Relaxed structures from a DFT study of an adlayer of Cp on Si-terminated C49-TiSi2(021) (axes a < c < b)

They can include metastable forms and reference structures, such as a clean host or a free molecule. Learned potentials proposed many of the starting structures, and made any amorphous part.

A slab (C35H35Si60Ti30), relaxed in rev-vdW-DF2 with the first 50 atoms held:
160
Lattice="11.7086 0 0 -1.6479 11.592 0 0 0 27.5" pbc="T T F"
Si 1.822 2.099 6
Si 10.859 4.418 6
Si 8.188 6.736 6
Si 5.517 9.055 6
Si 2.845 11.373 6
Si 8.806 2.053 6.371
Si 6.135 4.371 6.371
Si 3.464 6.689 6.371
Si 0.793 9.008 6.371
Si 9.83 11.326 6.371
Ti 7.108 0.096 7.026
Ti 4.437 2.414 7.026
Ti 1.766 4.732 7.026
Ti -0.906 7.051 7.026
Ti 8.132 9.369 7.026
Ti 11.299 2.226 7.299
Ti 8.627 4.544 7.299
Ti 5.956 6.863 7.299
Ti 3.285 9.181 7.299
Ti 0.614 11.499 7.299
Si 9.6 0.269 7.954
Si 6.929 2.587 7.954
Si 4.258 4.906 7.954
Si 1.586 7.224 7.954
Si -1.085 9.543 7.954
Si 4.876 0.222 8.325
Si 2.205 2.541 8.325
Si -0.466 4.859 8.325
Si 8.571 7.177 8.325
Si 5.9 9.496 8.325
Si 0.732 0.844 9.162
Si 9.77 3.162 9.162
Si 7.098 5.481 9.162
Si 4.427 7.799 9.162
Si 1.756 10.117 9.162
Si 7.717 0.797 9.533
Si 5.045 3.115 9.533
Si 2.374 5.434 9.533
Si -0.297 7.752 9.533
Si 8.74 10.07 9.533
Ti 3.347 1.158 10.188
Ti 0.676 3.477 10.188
Ti 9.713 5.795 10.188
Ti 7.042 8.114 10.188
Ti 4.371 10.432 10.188
Ti 10.209 0.97 10.46
Ti 7.538 3.289 10.46
Ti 4.866 5.607 10.46
Ti 2.195 7.926 10.46
Ti -0.476 10.244 10.46
Si 0.506 5.976 11.15
Si 9.556 8.295 11.148
Si 6.87 10.612 11.128
Si 5.842 1.362 11.154
Si 3.185 3.658 11.159
Si 10.111 3.619 11.445
Si 2.158 10.525 11.45
Si 1.101 1.253 11.48
Si 7.47 5.917 11.47
Si 4.822 8.264 11.459
Si 8.643 1.9 12.29
Si 6.02 4.259 12.341
Si 3.338 6.528 12.259
Si 0.704 8.849 12.324
Si 9.692 11.166 12.403
Si 7.631 8.787 12.821
Si 4.965 11.15 12.792
Si 3.949 1.794 12.94
Si 1.283 4.101 12.946
Si 10.275 6.467 12.939
Ti 11.166 2.219 13.204
Ti 5.855 6.839 13.22
Ti 3.246 9.068 13.241
Ti 0.632 11.343 13.227
Ti 8.539 4.469 13.268
Ti 3.851 4.383 13.605
Ti 1.136 6.698 13.58
Ti 10.251 8.984 13.588
Ti 7.458 11.359 13.64
Ti 6.467 2.161 13.678
Si 5.708 9.355 14.198
Si 1.955 2.158 14.317
Si 11.037 4.611 14.253
Si 8.277 6.965 14.301
Si 3.081 11.437 14.251
Si 3.553 6.785 14.549
Si 0.252 0.339 14.632
Si 8.934 2.218 14.574
Si 6.263 4.729 14.778
Si 0.899 9.053 14.81
H 8.45 9.63 15.377
H 5.506 2.545 15.634
C 8.55 10.637 15.79
C 5.144 0.361 16.071
H 10.11 5.657 16.113
C 5.859 1.651 16.18
C 2.127 2.539 16.22
C -0.68 5.039 16.159
C 8.29 7.387 16.21
H 6.445 11.118 16.239
H 3.031 4.623 16.316
H 4.089 0.611 16.373
H 1.074 2.885 16.368
H 0.827 6.745 16.418
H 6.08 7.893 16.442
C 9.814 11.171 16.355
C 7.498 11.353 16.356
H 8.155 6.324 16.57
H 3.512 8.255 16.568
H 1.808 10.321 16.611
H -1.111 10.451 16.587
C 3.006 3.619 16.743
C 6.215 4.83 16.777
C 0.414 5.811 16.803
C 7.094 8.065 16.786
C 1.485 9.28 16.764
H 10.079 3.116 16.915
H 5.715 3.847 16.883
H 10.459 7.603 16.948
C 9.418 7.896 17.049
H 1.919 0.43 17.095
C 10.798 3.909 17.094
C 2.354 1.42 17.177
H 4.332 6.039 17.242
C 2.622 8.415 17.174
C 4.061 11.149 17.176
C 11.045 0.568 17.344
C 9.684 0.691 17.306
C 6.643 1.635 17.306
H 8.342 4.202 17.347
H 3.801 10.127 17.419
C 5.336 5.749 17.549
C 7.454 4.773 17.605
H 7.215 2.468 17.703
C 6.538 0.346 17.921
H 9.097 1.37 17.919
C 3.573 3.205 17.917
C 7.471 8.761 17.898
H 0.016 1.143 17.967
C 0.743 5.215 17.982
C 0.592 9.235 17.956
C 8.896 8.643 18.067
H -0.327 9.799 18.076
C 3.163 1.851 18.188
C -0.083 4.042 18.167
C 2.412 7.937 18.433
H 4.212 3.8 18.567
H 6.8 9.299 18.569
H 1.504 5.552 18.68
C 5.943 6.074 18.725
H 7.052 0.041 18.833
C 7.26 5.479 18.76
C 1.148 8.45 18.92
H 9.461 9.088 18.886
H 3.484 1.255 19.043
H -0.029 3.373 19.027
H 3.088 7.29 18.992
H 5.527 6.713 19.504
H 7.987 5.6 19.562
H 0.72 8.243 19.901
